Relaxed surfaces of SrPtSn (P-62m)

Miller indices refer to the conventional cell with roughly a = 7.6 Å, c = 4.2 Å. A slab's termination, or an adsorbate's site, needn't be the most stable one. Unless it was free, the lattice is the bulk crystal's, which may come from another functional.

A (11-21) slab (9 Pt, 9 Sn and 9 Sr atoms), relaxed in RPBE with the first 9 atoms held:
27
Lattice="8.9153 0 0 -1.1653 8.8388 0 0 0 22.7011" pbc="T T F"
Pt 3.292 0.366 10.613
Pt -0.068 3.312 10.613
Sr 6.361 1.29 10.865
Sr 0.447 6.475 10.865
Sn 6.316 4.695 11.331
Sn 3.829 6.876 11.331
Sr 3.001 3.422 11.564
Sn 0.761 0.868 12.088
Pt 6.585 7.51 12.069
Sr 7.08 3.977 7.912
Sr 3.017 7.539 7.912
Pt 6.45 0.788 7.993
Pt -0.061 6.497 7.993
Sn 4.083 2.213 8.38
Sn 1.661 4.337 8.38
Sr 0.79 0.901 8.545
Sn 6.327 7.216 9.066
Pt 4.325 4.933 9.298
Pt 5.494 2.957 13.595
Pt 2.213 5.834 13.595
Sr 3.919 0.168 13.874
Sr -0.345 3.908 13.874
Sn 7.383 0.641 14.334
Sn -0.329 7.403 14.334
Sr 5.235 5.97 14.483
Pt 1.268 1.446 14.619
Sn 3.04 3.468 14.965

A (11-21) slab (9 Pt, 9 Sn and 9 Sr atoms), relaxed in RPBE with the first 15 atoms held:
27
Lattice="8.9153 0 0 -1.1653 8.8388 0 0 0 22.7011" pbc="T T F"
Pt 6.45 0.788 6.743
Sr 7.08 3.977 6.662
Pt -0.061 6.497 6.743
Sr 3.017 7.539 6.662
Sn 4.083 2.213 7.13
Sn 1.661 4.337 7.13
Sr 0.79 0.901 7.295
Sn 6.327 7.216 7.816
Pt 4.325 4.933 8.048
Pt 3.292 0.366 9.363
Pt -0.068 3.312 9.363
Sr 6.361 1.29 9.615
Sr 0.447 6.475 9.615
Sn 6.316 4.695 10.081
Sn 3.829 6.876 10.081
Sr 2.96 3.376 10.351
Sn 0.697 0.794 10.614
Pt 6.569 7.492 10.728
Pt 5.503 2.962 12.346
Pt 2.217 5.843 12.346
Sr 3.926 0.166 12.61
Sr -0.348 3.914 12.61
Sn 7.407 0.641 13.017
Sn -0.333 7.428 13.017
Pt 1.271 1.45 13.159
Sr 5.241 5.977 13.212
Sn 3.038 3.465 13.691

A (11-21) slab (9 Pt, 9 Sn and 9 Sr atoms), relaxed in RPBE with the first 14 atoms held:
27
Lattice="8.9153 0 0 -1.1653 8.8388 0 0 0 22.7011" pbc="T T F"
Sn 3.04 3.468 6.486
Pt 1.268 1.446 6.832
Sr 5.235 5.97 6.968
Sn 7.383 0.641 7.117
Sn -0.329 7.403 7.117
Sr 3.919 0.168 7.577
Sr -0.345 3.908 7.577
Pt 5.494 2.957 7.856
Pt 2.213 5.834 7.856
Sn 0.761 0.868 9.363
Pt 6.585 7.51 9.382
Sr 3.001 3.422 9.887
Sn 6.316 4.695 10.12
Sn 3.829 6.876 10.12
Sr 6.39 1.316 10.459
Sr 0.469 6.507 10.459
Pt 3.394 0.366 10.9
Pt -0.081 3.412 10.9
Pt 4.336 4.945 12.142
Sn 6.344 7.236 12.332
Sr 0.804 0.917 12.877
Sn 4.119 2.223 13.033
Sn 1.665 4.374 13.033
Pt 6.471 0.801 13.372
Pt -0.052 6.52 13.372
Sr 7.088 3.996 13.536
Sr 3.035 7.55 13.536

A (11-21) slab with H added as an adsorbate (1 H, 9 Pt, 9 Sn and 9 Sr atoms), relaxed in RPBE with the first 14 atoms held:
28
Lattice="8.9153 0 0 -1.1653 8.8388 0 0 0 22.7011" pbc="T T F"
Sn 3.04 3.468 6.486
Pt 1.268 1.446 6.832
Sr 5.235 5.97 6.968
Sn 7.383 0.641 7.117
Sn -0.329 7.403 7.117
Sr 3.919 0.168 7.577
Sr -0.345 3.908 7.577
Pt 5.494 2.957 7.856
Pt 2.213 5.834 7.856
Sn 0.761 0.868 9.363
Pt 6.585 7.51 9.382
Sr 3.001 3.422 9.887
Sn 6.316 4.695 10.12
Sn 3.829 6.876 10.12
Sr 6.41 1.316 10.457
Sr 0.465 6.533 10.514
Pt 3.417 0.374 10.913
Pt -0.069 3.439 10.917
Pt 4.334 4.97 12.142
Sn 6.406 7.233 12.349
Sr 0.832 0.952 12.934
Sn 4.165 2.253 13.033
Sn 1.675 4.363 12.997
Pt 6.506 0.814 13.351
Sr 7.109 4.051 13.546
Pt -0.068 6.701 13.586
Sr 3.103 7.584 13.557
H 0.994 6.918 14.826

A (11-21) slab with H added as an adsorbate (1 H, 9 Pt, 9 Sn and 9 Sr atoms), relaxed in RPBE with the first 14 atoms held:
28
Lattice="8.9153 0 0 -1.1653 8.8388 0 0 0 22.7011" pbc="T T F"
Sn 3.04 3.468 6.486
Pt 1.268 1.446 6.832
Sr 5.235 5.97 6.968
Sn 7.383 0.641 7.117
Sn -0.329 7.403 7.117
Sr 3.919 0.168 7.577
Sr -0.345 3.908 7.577
Pt 5.494 2.957 7.856
Pt 2.213 5.834 7.856
Sn 0.761 0.868 9.363
Pt 6.585 7.51 9.382
Sr 3.001 3.422 9.887
Sn 6.316 4.695 10.12
Sn 3.829 6.876 10.12
Sr 6.391 1.327 10.453
Sr 0.48 6.51 10.453
Pt 3.408 0.368 10.917
Pt -0.081 3.427 10.917
Pt 4.468 5.096 12.275
Sn 6.389 7.287 12.301
Sr 0.829 0.946 12.872
Sn 4.12 2.193 13.008
Sn 1.636 4.372 13.008
Pt 6.483 0.813 13.367
Pt -0.042 6.534 13.367
Sr 7.107 4.003 13.573
Sr 3.04 7.569 13.573
H 4.556 5.196 13.923

A (11-21) slab with H added as an adsorbate (1 H, 9 Pt, 9 Sn and 9 Sr atoms), relaxed in RPBE with the first 15 atoms held:
28
Lattice="8.9153 0 0 -1.1653 8.8388 0 0 0 22.7011" pbc="T T F"
Pt 6.45 0.788 6.743
Sr 7.08 3.977 6.662
Pt -0.061 6.497 6.743
Sr 3.017 7.539 6.662
Sn 4.083 2.213 7.13
Sn 1.661 4.337 7.13
Sr 0.79 0.901 7.295
Sn 6.327 7.216 7.816
Pt 4.325 4.933 8.048
Pt 3.292 0.366 9.363
Pt -0.068 3.312 9.363
Sr 6.361 1.29 9.615
Sr 0.447 6.475 9.615
Sn 6.316 4.695 10.081
Sn 3.829 6.876 10.081
Sr 2.959 3.388 10.338
Sn 0.74 0.842 10.706
Pt 6.581 7.498 10.733
Pt 5.482 2.997 12.29
Pt 2.194 5.847 12.319
Sr 3.899 0.174 12.614
Sr -0.351 3.857 12.614
Sn 7.421 0.554 13.021
Sn -0.347 7.376 13.013
Sr 5.237 5.975 13.216
Pt 1.289 1.459 13.352
Sn 3.067 3.506 13.711
H 1.35 1.578 14.964

A (11-21) slab with CH3 added as an adsorbate (1 C, 3 H, 9 Pt, 9 Sn and 9 Sr atoms), relaxed in RPBE with the first 15 atoms held:
31
Lattice="8.9153 0 0 -1.1653 8.8388 0 0 0 22.7011" pbc="T T F"
Pt 6.45 0.788 6.743
Sr 7.08 3.977 6.662
Pt -0.061 6.497 6.743
Sr 3.017 7.539 6.662
Sn 4.083 2.213 7.13
Sn 1.661 4.337 7.13
Sr 0.79 0.901 7.295
Sn 6.327 7.216 7.816
Pt 4.325 4.933 8.048
Pt 3.292 0.366 9.363
Pt -0.068 3.312 9.363
Sr 6.361 1.29 9.615
Sr 0.447 6.475 9.615
Sn 6.316 4.695 10.081
Sn 3.829 6.876 10.081
Sr 2.97 3.388 10.387
Sn 0.699 0.797 10.617
Pt 6.575 7.498 10.715
Pt 5.495 2.909 12.356
Pt 2.159 5.83 12.359
Sr 3.879 0.124 12.57
Sr -0.387 3.861 12.571
Sn 7.351 0.609 13.023
Sn -0.355 7.367 13.022
Pt 1.181 1.348 13.228
Sr 5.212 5.946 13.173
Sn 2.973 3.393 13.68
C 3.421 3.912 15.823
H 4.202 4.682 15.936
H 3.76 3.005 16.34
H 2.502 4.283 16.296

A (11-21) slab with CH3 added as an adsorbate (1 C, 3 H, 9 Pt, 9 Sn and 9 Sr atoms), relaxed in RPBE with the first 14 atoms held:
31
Lattice="8.9153 0 0 -1.1653 8.8388 0 0 0 22.7011" pbc="T T F"
Sn 3.04 3.468 6.486
Pt 1.268 1.446 6.832
Sr 5.235 5.97 6.968
Sn 7.383 0.641 7.117
Sn -0.329 7.403 7.117
Sr 3.919 0.168 7.577
Sr -0.345 3.908 7.577
Pt 5.494 2.957 7.856
Pt 2.213 5.834 7.856
Sn 0.761 0.868 9.363
Pt 6.585 7.51 9.382
Sr 3.001 3.422 9.887
Sn 6.316 4.695 10.12
Sn 3.829 6.876 10.12
Sr 6.406 1.313 10.455
Sr 0.455 6.53 10.562
Pt 3.414 0.363 10.901
Pt -0.067 3.428 10.9
Pt 4.331 4.975 12.144
Sn 6.406 7.228 12.365
Sr 0.813 0.95 12.906
Sn 4.159 2.25 13.038
Sn 1.688 4.318 12.986
Pt 6.49 0.8 13.344
Sr 7.126 4.058 13.522
Sr 3.071 7.571 13.558
Pt -0.106 6.758 13.713
C 1.02 7.032 15.518
H 1.871 6.348 15.71
H 1.364 8.068 15.718
H 0.295 6.819 16.32
